Relaxed structures from a DFT study of the reaction SiCl3* → SiCl2* + Cl* (decomposition of an adsorbed fragment; the group's Cl moves to a surface Si atom that is two bonds from its site, and its Si atom bonds to a surface Si atom that is two bonds from its site) at the two atoms of one dimer (Si-SiCl3 and Si-Cl) on otherwise clean Si(001)-2×1

They can include metastable forms and reference structures, such as a clean host or a free molecule. Learned potentials proposed many of the starting structures, and made any amorphous part.

A slab (Cl4H32Si113), relaxed in r2SCAN+rVV10 with the first 64 atoms held:
149
Lattice="15.3748 0 0 0 15.3748 0 0 0 25" pbc="T T F"
H 1.922 0.789 6
H 5.766 0.789 6
H 9.609 0.789 6
H 13.453 0.789 6
H 1.922 3.055 6
H 5.766 3.055 6
H 9.609 3.055 6
H 13.453 3.055 6
H 1.922 4.633 6
H 5.766 4.633 6
H 9.609 4.633 6
H 13.453 4.633 6
H 1.922 6.899 6
H 5.766 6.899 6
H 9.609 6.899 6
H 13.453 6.899 6
H 1.922 8.476 6
H 5.766 8.476 6
H 9.609 8.476 6
H 13.453 8.476 6
H 1.922 10.742 6
H 5.766 10.742 6
H 9.609 10.742 6
H 13.453 10.742 6
H 1.922 12.32 6
H 5.766 12.32 6
H 9.609 12.32 6
H 13.453 12.32 6
H 1.922 14.586 6
H 5.766 14.586 6
H 9.609 14.586 6
H 13.453 14.586 6
Si 1.922 1.922 6.968
Si 5.766 1.922 6.968
Si 9.609 1.922 6.968
Si 13.453 1.922 6.968
Si 1.922 5.766 6.968
Si 5.766 5.766 6.968
Si 9.609 5.766 6.968
Si 13.453 5.766 6.968
Si 1.922 9.609 6.968
Si 5.766 9.609 6.968
Si 9.609 9.609 6.968
Si 13.453 9.609 6.968
Si 1.922 13.453 6.968
Si 5.766 13.453 6.968
Si 9.609 13.453 6.968
Si 13.453 13.453 6.968
Si 0 1.922 8.327
Si 3.844 1.922 8.327
Si 7.687 1.922 8.327
Si 11.531 1.922 8.327
Si 0 5.766 8.327
Si 3.844 5.766 8.327
Si 7.687 5.766 8.327
Si 11.531 5.766 8.327
Si 0 9.609 8.327
Si 3.844 9.609 8.327
Si 7.687 9.609 8.327
Si 11.531 9.609 8.327
Si 0 13.453 8.327
Si 3.844 13.453 8.327
Si 7.687 13.453 8.327
Si 11.531 13.453 8.327
Si 3.88 0 9.697
Si 15.322 0.002 9.676
Si 3.897 3.848 9.686
Si 7.649 3.847 9.69
Si 11.548 3.847 9.714
Si 15.341 3.844 9.694
Si 3.866 7.679 9.681
Si 7.635 7.683 9.68
Si 11.577 7.676 9.661
Si 15.337 7.684 9.666
Si 3.884 11.538 9.665
Si 7.648 11.535 9.667
Si 11.595 11.544 9.669
Si 15.356 11.539 9.678
Si 7.66 15.363 9.718
Si 11.547 15.366 9.702
Si 1.899 0.011 10.938
Si 1.941 3.848 10.945
Si 9.617 7.614 10.901
Si 1.902 7.685 10.941
Si 1.943 11.536 10.94
Si 9.624 11.543 10.894
Si 9.577 3.843 10.998
Si 9.613 15.344 11.03
Si 13.441 0.024 11.133
Si 5.741 7.658 11.134
Si 13.458 7.671 11.101
Si 5.76 11.545 11.106
Si 13.479 11.556 11.128
Si 5.765 0.011 11.173
Si 13.455 3.846 11.154
Si 5.777 3.858 11.154
Si 9.659 9.583 12.094
Si 1.913 1.927 12.274
Si 9.591 1.911 12.333
Si 1.916 5.769 12.277
Si 9.552 5.779 12.336
Si 1.933 9.612 12.26
Si 1.911 13.462 12.259
Si 9.573 13.356 12.369
Si 13.45 5.781 12.545
Si 5.717 9.612 12.466
Si 13.526 9.605 12.469
Si 13.47 13.48 12.541
Si 5.769 1.945 12.576
Si 13.431 1.927 12.571
Si 5.787 5.769 12.598
Si 5.734 13.438 12.558
Si 7.828 9.599 13.491
Si 11.476 9.588 13.611
Si 0.095 1.826 13.805
Si 11.396 1.94 13.818
Si 3.729 2.049 13.811
Si 3.736 5.659 13.808
Si 11.408 5.772 13.771
Si 0.097 5.886 13.808
Si 0.122 9.497 13.791
Si 3.739 9.721 13.798
Si 3.709 13.354 13.802
Si 0.107 13.589 13.804
Si 7.769 2.098 13.874
Si 7.794 5.728 13.921
Si 7.715 13.376 13.893
Si 11.479 13.608 13.863
Si 2.848 0.02 14.541
Si 0.973 3.856 14.546
Si 2.856 7.69 14.536
Si 0.968 11.544 14.513
Si 10.692 11.556 14.536
Si 8.625 0.055 14.589
Si 10.81 7.751 14.909
Si 10.73 3.876 15.017
Si 8.41 7.847 14.95
Si 8.375 11.341 14.981
Si 10.865 0.072 15.183
Si 3.18 11.535 15.244
Si 0.625 0.019 15.271
Si 3.197 3.856 15.272
Si 0.63 7.697 15.27
Si 8.316 3.891 15.351
Si 7.875 9.556 16.545
Cl 11.648 7.863 16.803
Cl 5.825 9.575 16.822
Cl 11.719 3.875 16.856
Cl 8.742 9.623 18.403

A slab (Cl4H32Si113), relaxed in r2SCAN+rVV10 with the first 64 atoms held:
149
Lattice="15.3748 0 0 0 15.3748 0 0 0 25" pbc="T T F"
H 1.922 0.789 6
H 5.766 0.789 6
H 9.609 0.789 6
H 13.453 0.789 6
H 1.922 3.055 6
H 5.766 3.055 6
H 9.609 3.055 6
H 13.453 3.055 6
H 1.922 4.633 6
H 5.766 4.633 6
H 9.609 4.633 6
H 13.453 4.633 6
H 1.922 6.899 6
H 5.766 6.899 6
H 9.609 6.899 6
H 13.453 6.899 6
H 1.922 8.476 6
H 5.766 8.476 6
H 9.609 8.476 6
H 13.453 8.476 6
H 1.922 10.742 6
H 5.766 10.742 6
H 9.609 10.742 6
H 13.453 10.742 6
H 1.922 12.32 6
H 5.766 12.32 6
H 9.609 12.32 6
H 13.453 12.32 6
H 1.922 14.586 6
H 5.766 14.586 6
H 9.609 14.586 6
H 13.453 14.586 6
Si 1.922 1.922 6.968
Si 5.766 1.922 6.968
Si 9.609 1.922 6.968
Si 13.453 1.922 6.968
Si 1.922 5.766 6.968
Si 5.766 5.766 6.968
Si 9.609 5.766 6.968
Si 13.453 5.766 6.968
Si 1.922 9.609 6.968
Si 5.766 9.609 6.968
Si 9.609 9.609 6.968
Si 13.453 9.609 6.968
Si 1.922 13.453 6.968
Si 5.766 13.453 6.968
Si 9.609 13.453 6.968
Si 13.453 13.453 6.968
Si 0 1.922 8.327
Si 3.844 1.922 8.327
Si 7.687 1.922 8.327
Si 11.531 1.922 8.327
Si 0 5.766 8.327
Si 3.844 5.766 8.327
Si 7.687 5.766 8.327
Si 11.531 5.766 8.327
Si 0 9.609 8.327
Si 3.844 9.609 8.327
Si 7.687 9.609 8.327
Si 11.531 9.609 8.327
Si 0 13.453 8.327
Si 3.844 13.453 8.327
Si 7.687 13.453 8.327
Si 11.531 13.453 8.327
Si 3.868 0.003 9.696
Si 7.628 0.004 9.696
Si 11.527 0.006 9.701
Si 3.898 3.836 9.673
Si 7.664 3.841 9.676
Si 11.604 3.833 9.668
Si 15.366 3.84 9.679
Si 3.859 7.694 9.678
Si 7.635 7.688 9.678
Si 11.572 7.7 9.666
Si 15.325 7.692 9.674
Si 3.906 11.529 9.689
Si 7.668 11.53 9.694
Si 11.569 11.523 9.704
Si 15.349 11.531 9.689
Si 15.31 15.373 9.679
Si 1.953 3.838 10.942
Si 9.645 3.823 10.904
Si 1.897 7.686 10.941
Si 9.61 7.715 10.907
Si 1.947 11.529 10.943
Si 1.889 15.371 10.938
Si 9.563 0.028 10.995
Si 9.612 11.514 10.993
Si 5.778 3.825 11.122
Si 13.489 3.837 11.124
Si 5.737 7.698 11.124
Si 13.445 7.703 11.124
Si 13.42 15.366 11.135
Si 5.748 0.012 11.169
Si 5.796 11.528 11.158
Si 13.469 11.53 11.15
Si 9.705 5.768 12.139
Si 1.911 1.914 12.267
Si 9.538 1.973 12.324
Si 1.939 5.762 12.265
Si 1.915 9.607 12.271
Si 9.59 9.572 12.323
Si 1.918 13.451 12.268
Si 9.592 13.459 12.301
Si 13.461 1.916 12.531
Si 5.74 5.761 12.481
Si 13.505 5.771 12.502
Si 5.771 1.939 12.594
Si 5.757 9.597 12.571
Si 13.444 9.608 12.56
Si 5.761 13.453 12.567
Si 13.444 13.454 12.56
Si 7.858 5.762 13.506
Si 11.474 5.773 13.694
Si 0.096 1.798 13.804
Si 3.721 2.027 13.806
Si 11.422 1.968 13.761
Si 3.751 5.654 13.801
Si 0.123 5.875 13.79
Si 0.101 9.493 13.809
Si 3.725 9.715 13.809
Si 11.403 9.663 13.805
Si 3.727 13.345 13.811
Si 11.417 13.351 13.828
Si 0.102 13.555 13.805
Si 7.782 13.557 13.839
Si 7.778 1.939 13.923
Si 7.758 9.504 13.89
Si 2.843 -0.001 14.549
Si 0.973 3.834 14.52
Si 2.855 7.678 14.538
Si 0.985 11.523 14.54
Si 8.696 11.536 14.592
Si 10.493 15.363 14.564
Si 10.798 3.905 14.949
Si 10.867 7.668 14.932
Si 8.394 4.026 14.995
Si 8.469 7.487 14.985
Si 3.186 3.842 15.248
Si 10.916 11.506 15.235
Si 8.289 0.026 15.259
Si 0.63 7.677 15.267
Si 3.208 11.529 15.27
Si 0.616 15.366 15.271
Si 7.837 5.787 16.561
Cl 5.78 5.882 16.79
Cl 11.622 3.865 16.852
Cl 11.651 7.648 16.852
Cl 8.65 5.769 18.443

A slab (Cl4H32Si113), relaxed in r2SCAN+rVV10 with the first 64 atoms held:
149
Lattice="15.3748 0 0 0 15.3748 0 0 0 25" pbc="T T F"
H 1.922 0.789 6
H 5.766 0.789 6
H 9.609 0.789 6
H 13.453 0.789 6
H 1.922 3.055 6
H 5.766 3.055 6
H 9.609 3.055 6
H 13.453 3.055 6
H 1.922 4.633 6
H 5.766 4.633 6
H 9.609 4.633 6
H 13.453 4.633 6
H 1.922 6.899 6
H 5.766 6.899 6
H 9.609 6.899 6
H 13.453 6.899 6
H 1.922 8.476 6
H 5.766 8.476 6
H 9.609 8.476 6
H 13.453 8.476 6
H 1.922 10.742 6
H 5.766 10.742 6
H 9.609 10.742 6
H 13.453 10.742 6
H 1.922 12.32 6
H 5.766 12.32 6
H 9.609 12.32 6
H 13.453 12.32 6
H 1.922 14.586 6
H 5.766 14.586 6
H 9.609 14.586 6
H 13.453 14.586 6
Si 1.922 1.922 6.968
Si 5.766 1.922 6.968
Si 9.609 1.922 6.968
Si 13.453 1.922 6.968
Si 1.922 5.766 6.968
Si 5.766 5.766 6.968
Si 9.609 5.766 6.968
Si 13.453 5.766 6.968
Si 1.922 9.609 6.968
Si 5.766 9.609 6.968
Si 9.609 9.609 6.968
Si 13.453 9.609 6.968
Si 1.922 13.453 6.968
Si 5.766 13.453 6.968
Si 9.609 13.453 6.968
Si 13.453 13.453 6.968
Si 0 1.922 8.327
Si 3.844 1.922 8.327
Si 7.687 1.922 8.327
Si 11.531 1.922 8.327
Si 0 5.766 8.327
Si 3.844 5.766 8.327
Si 7.687 5.766 8.327
Si 11.531 5.766 8.327
Si 0 9.609 8.327
Si 3.844 9.609 8.327
Si 7.687 9.609 8.327
Si 11.531 9.609 8.327
Si 0 13.453 8.327
Si 3.844 13.453 8.327
Si 7.687 13.453 8.327
Si 11.531 13.453 8.327
Si 3.875 0.001 9.693
Si 7.643 0.009 9.706
Si 11.528 0.008 9.707
Si 3.894 3.836 9.668
Si 7.657 3.84 9.671
Si 11.599 3.832 9.667
Si 15.366 3.839 9.675
Si 3.859 7.695 9.675
Si 7.634 7.689 9.678
Si 11.572 7.699 9.666
Si 15.33 7.692 9.67
Si 3.909 11.528 9.689
Si 7.671 11.531 9.699
Si 11.566 11.524 9.707
Si 15.351 11.531 9.692
Si 15.315 15.371 9.678
Si 1.951 3.838 10.94
Si 9.636 3.822 10.901
Si 1.899 7.691 10.94
Si 9.612 7.75 10.91
Si 1.951 11.529 10.945
Si 1.896 15.365 10.936
Si 9.58 0.021 11.029
Si 9.613 11.528 11.002
Si 5.771 3.822 11.117
Si 13.487 3.83 11.116
Si 5.733 7.711 11.119
Si 13.45 7.712 11.114
Si 13.426 15.349 11.132
Si 5.793 11.528 11.159
Si 13.468 11.526 11.151
Si 5.752 15.371 11.167
Si 9.668 5.779 12.111
Si 1.916 1.912 12.259
Si 1.936 5.764 12.259
Si 1.917 9.607 12.276
Si 9.585 9.592 12.336
Si 1.921 13.45 12.274
Si 9.586 13.454 12.345
Si 9.534 2 12.362
Si 13.489 1.905 12.517
Si 5.718 5.766 12.461
Si 13.527 5.77 12.473
Si 5.756 1.93 12.576
Si 5.77 9.6 12.577
Si 13.436 9.604 12.562
Si 5.776 13.446 12.58
Si 13.437 13.445 12.568
Si 7.825 5.779 13.494
Si 11.49 5.813 13.642
Si 0.111 1.788 13.804
Si 11.489 1.868 13.809
Si 3.717 2.018 13.8
Si 3.743 5.658 13.796
Si 0.126 5.878 13.79
Si 0.096 9.492 13.806
Si 3.734 9.717 13.81
Si 11.4 9.681 13.809
Si 3.737 13.337 13.813
Si 0.101 13.549 13.803
Si 7.794 13.474 13.849
Si 7.74 1.899 13.921
Si 7.779 9.572 13.88
Si 11.425 13.284 13.855
Si 0.973 3.833 14.512
Si 10.616 3.868 14.526
Si 2.856 7.686 14.536
Si 0.984 11.52 14.541
Si 2.846 15.361 14.547
Si 10.467 15.286 14.571
Si 10.835 7.67 14.916
Si 8.298 4.009 14.974
Si 8.435 7.516 14.96
Si 8.471 11.523 15.035
Si 3.186 3.84 15.237
Si 8.257 15.363 15.228
Si 0.63 7.681 15.268
Si 3.205 11.526 15.271
Si 10.89 11.477 15.283
Si 0.619 15.356 15.274
Si 7.856 5.81 16.539
Cl 5.806 5.851 16.821
Cl 11.645 7.542 16.824
Cl 7.568 11.518 16.916
Cl 8.73 5.733 18.392

A slab (Cl4H32Si113), relaxed in r2SCAN+rVV10 with the first 64 atoms held:
149
Lattice="15.3748 0 0 0 15.3748 0 0 0 25" pbc="T T F"
H 1.922 0.789 6
H 5.766 0.789 6
H 9.609 0.789 6
H 13.453 0.789 6
H 1.922 3.055 6
H 5.766 3.055 6
H 9.609 3.055 6
H 13.453 3.055 6
H 1.922 4.633 6
H 5.766 4.633 6
H 9.609 4.633 6
H 13.453 4.633 6
H 1.922 6.899 6
H 5.766 6.899 6
H 9.609 6.899 6
H 13.453 6.899 6
H 1.922 8.476 6
H 5.766 8.476 6
H 9.609 8.476 6
H 13.453 8.476 6
H 1.922 10.742 6
H 5.766 10.742 6
H 9.609 10.742 6
H 13.453 10.742 6
H 1.922 12.32 6
H 5.766 12.32 6
H 9.609 12.32 6
H 13.453 12.32 6
H 1.922 14.586 6
H 5.766 14.586 6
H 9.609 14.586 6
H 13.453 14.586 6
Si 1.922 1.922 6.968
Si 5.766 1.922 6.968
Si 9.609 1.922 6.968
Si 13.453 1.922 6.968
Si 1.922 5.766 6.968
Si 5.766 5.766 6.968
Si 9.609 5.766 6.968
Si 13.453 5.766 6.968
Si 1.922 9.609 6.968
Si 5.766 9.609 6.968
Si 9.609 9.609 6.968
Si 13.453 9.609 6.968
Si 1.922 13.453 6.968
Si 5.766 13.453 6.968
Si 9.609 13.453 6.968
Si 13.453 13.453 6.968
Si 0 1.922 8.327
Si 3.844 1.922 8.327
Si 7.687 1.922 8.327
Si 11.531 1.922 8.327
Si 0 5.766 8.327
Si 3.844 5.766 8.327
Si 7.687 5.766 8.327
Si 11.531 5.766 8.327
Si 0 9.609 8.327
Si 3.844 9.609 8.327
Si 7.687 9.609 8.327
Si 11.531 9.609 8.327
Si 0 13.453 8.327
Si 3.844 13.453 8.327
Si 7.687 13.453 8.327
Si 11.531 13.453 8.327
Si 7.631 0.001 9.705
Si 11.517 0 9.716
Si 3.9 3.845 9.683
Si 7.654 3.846 9.684
Si 11.568 3.849 9.696
Si 15.352 3.844 9.68
Si 3.857 7.683 9.674
Si 7.638 7.681 9.681
Si 11.577 7.671 9.666
Si 15.327 7.686 9.672
Si 3.903 11.537 9.673
Si 7.678 11.539 9.687
Si 11.609 11.543 9.673
Si 15.365 11.534 9.683
Si 3.866 15.369 9.693
Si 15.309 15.37 9.676
Si 1.944 3.845 10.94
Si 1.897 7.692 10.94
Si 9.616 7.681 10.91
Si 1.957 11.534 10.941
Si 9.66 11.579 10.925
Si 1.888 15.371 10.936
Si 9.6 3.877 10.969
Si 9.551 15.357 11.034
Si 5.784 3.843 11.148
Si 13.473 3.843 11.133
Si 5.733 7.686 11.115
Si 13.45 7.692 11.119
Si 5.782 11.545 11.122
Si 13.492 11.531 11.134
Si 13.424 15.35 11.131
Si 5.743 15.342 11.166
Si 9.726 9.621 12.144
Si 1.913 1.92 12.258
Si 9.59 1.976 12.318
Si 1.916 5.768 12.264
Si 9.591 5.797 12.31
Si 1.938 9.613 12.27
Si 1.915 13.455 12.27
Si 9.575 13.426 12.387
Si 5.723 1.909 12.544
Si 13.488 1.903 12.515
Si 5.733 5.781 12.545
Si 13.478 5.772 12.523
Si 5.753 9.613 12.488
Si 13.47 9.605 12.526
Si 5.783 13.418 12.604
Si 13.44 13.441 12.559
Si 7.877 9.613 13.5
Si 11.441 9.694 13.733
Si 0.112 1.807 13.804
Si 7.713 1.78 13.843
Si 11.474 1.898 13.762
Si 3.709 2.023 13.804
Si 3.718 5.663 13.805
Si 11.449 5.776 13.758
Si 0.108 5.881 13.806
Si 7.733 5.885 13.843
Si 0.11 9.499 13.784
Si 3.757 9.72 13.803
Si 3.728 13.337 13.809
Si 0.095 13.562 13.798
Si 11.447 13.252 13.871
Si 7.787 13.352 13.939
Si 0.981 3.846 14.534
Si 2.853 7.701 14.537
Si 0.974 11.53 14.521
Si 2.839 15.362 14.542
Si 8.473 3.814 14.616
Si 10.568 15.271 14.561
Si 10.844 3.826 14.942
Si 10.866 7.746 14.911
Si 8.466 7.877 14.979
Si 8.541 11.306 14.998
Si 8.333 15.306 15.187
Si 3.206 3.843 15.262
Si 0.626 7.699 15.262
Si 10.96 11.416 15.299
Si 3.187 11.526 15.252
Si 0.615 15.368 15.268
Si 7.837 9.594 16.552
Cl 11.655 7.745 16.83
Cl 5.777 9.5 16.777
Cl 11.362 3.834 16.943
Cl 8.64 9.56 18.442

A slab (Cl4H32Si113), relaxed in r2SCAN+rVV10 with the first 64 atoms held:
149
Lattice="15.3748 0 0 0 15.3748 0 0 0 25" pbc="T T F"
H 1.922 0.789 6
H 5.766 0.789 6
H 9.609 0.789 6
H 13.453 0.789 6
H 1.922 3.055 6
H 5.766 3.055 6
H 9.609 3.055 6
H 13.453 3.055 6
H 1.922 4.633 6
H 5.766 4.633 6
H 9.609 4.633 6
H 13.453 4.633 6
H 1.922 6.899 6
H 5.766 6.899 6
H 9.609 6.899 6
H 13.453 6.899 6
H 1.922 8.476 6
H 5.766 8.476 6
H 9.609 8.476 6
H 13.453 8.476 6
H 1.922 10.742 6
H 5.766 10.742 6
H 9.609 10.742 6
H 13.453 10.742 6
H 1.922 12.32 6
H 5.766 12.32 6
H 9.609 12.32 6
H 13.453 12.32 6
H 1.922 14.586 6
H 5.766 14.586 6
H 9.609 14.586 6
H 13.453 14.586 6
Si 1.922 1.922 6.968
Si 5.766 1.922 6.968
Si 9.609 1.922 6.968
Si 13.453 1.922 6.968
Si 1.922 5.766 6.968
Si 5.766 5.766 6.968
Si 9.609 5.766 6.968
Si 13.453 5.766 6.968
Si 1.922 9.609 6.968
Si 5.766 9.609 6.968
Si 9.609 9.609 6.968
Si 13.453 9.609 6.968
Si 1.922 13.453 6.968
Si 5.766 13.453 6.968
Si 9.609 13.453 6.968
Si 13.453 13.453 6.968
Si 0 1.922 8.327
Si 3.844 1.922 8.327
Si 7.687 1.922 8.327
Si 11.531 1.922 8.327
Si 0 5.766 8.327
Si 3.844 5.766 8.327
Si 7.687 5.766 8.327
Si 11.531 5.766 8.327
Si 0 9.609 8.327
Si 3.844 9.609 8.327
Si 7.687 9.609 8.327
Si 11.531 9.609 8.327
Si 0 13.453 8.327
Si 3.844 13.453 8.327
Si 7.687 13.453 8.327
Si 11.531 13.453 8.327
Si 15.313 -0.001 9.677
Si 3.902 3.846 9.687
Si 7.656 3.847 9.688
Si 15.349 3.844 9.687
Si 11.56 3.852 9.703
Si 3.861 7.68 9.676
Si 7.641 7.683 9.684
Si 11.574 7.674 9.666
Si 15.331 7.685 9.67
Si 3.899 11.539 9.672
Si 7.668 11.535 9.679
Si 11.604 11.541 9.668
Si 15.365 11.535 9.681
Si 3.871 15.372 9.695
Si 7.636 15.372 9.703
Si 11.524 15.368 9.705
Si 1.892 0.003 10.936
Si 1.944 3.845 10.943
Si 9.619 7.649 10.919
Si 1.9 7.689 10.94
Si 1.954 11.536 10.942
Si 9.649 11.561 10.911
Si 9.595 3.871 10.983
Si 9.568 15.354 11.018
Si 13.463 3.845 11.141
Si 5.737 7.672 11.122
Si 13.451 7.678 11.113
Si 5.778 11.549 11.121
Si 13.487 11.538 11.127
Si 13.424 15.372 11.127
Si 5.786 3.847 11.156
Si 5.75 15.365 11.169
Si 9.698 9.607 12.13
Si 1.913 1.922 12.268
Si 9.561 1.943 12.297
Si 1.914 5.768 12.269
Si 9.564 5.791 12.335
Si 1.939 9.612 12.264
Si 1.914 13.46 12.266
Si 9.551 13.402 12.352
Si 13.461 1.912 12.536
Si 13.46 5.773 12.54
Si 5.735 9.611 12.475
Si 13.504 9.603 12.501
Si 13.46 13.456 12.541
Si 5.757 1.923 12.566
Si 5.754 5.777 12.572
Si 5.77 13.434 12.59
Si 7.851 9.604 13.496
Si 11.466 9.602 13.681
Si 0.101 1.813 13.806
Si 7.776 1.875 13.833
Si 3.724 2.032 13.807
Si 11.423 1.951 13.766
Si 3.722 5.661 13.807
Si 11.423 5.769 13.775
Si 0.102 5.883 13.807
Si 0.122 9.496 13.789
Si 3.75 9.719 13.802
Si 3.723 13.349 13.805
Si 11.44 13.387 13.812
Si 0.101 13.574 13.803
Si 7.752 5.834 13.889
Si 7.771 13.425 13.926
Si 2.841 0.003 14.544
Si 0.975 3.848 14.54
Si 2.852 7.696 14.539
Si 0.975 11.537 14.517
Si 10.466 15.355 14.566
Si 10.831 7.73 14.93
Si 10.769 11.445 14.929
Si 8.384 3.847 14.969
Si 10.778 3.856 14.993
Si 8.429 7.872 14.98
Si 8.38 11.34 14.988
Si 3.187 11.533 15.245
Si 8.265 15.365 15.209
Si 0.614 0.005 15.275
Si 3.198 3.846 15.264
Si 0.625 7.696 15.269
Si 7.825 9.587 16.551
Cl 11.643 7.796 16.838
Cl 5.774 9.503 16.827
Cl 11.574 3.822 16.909
Cl 8.687 9.625 18.415
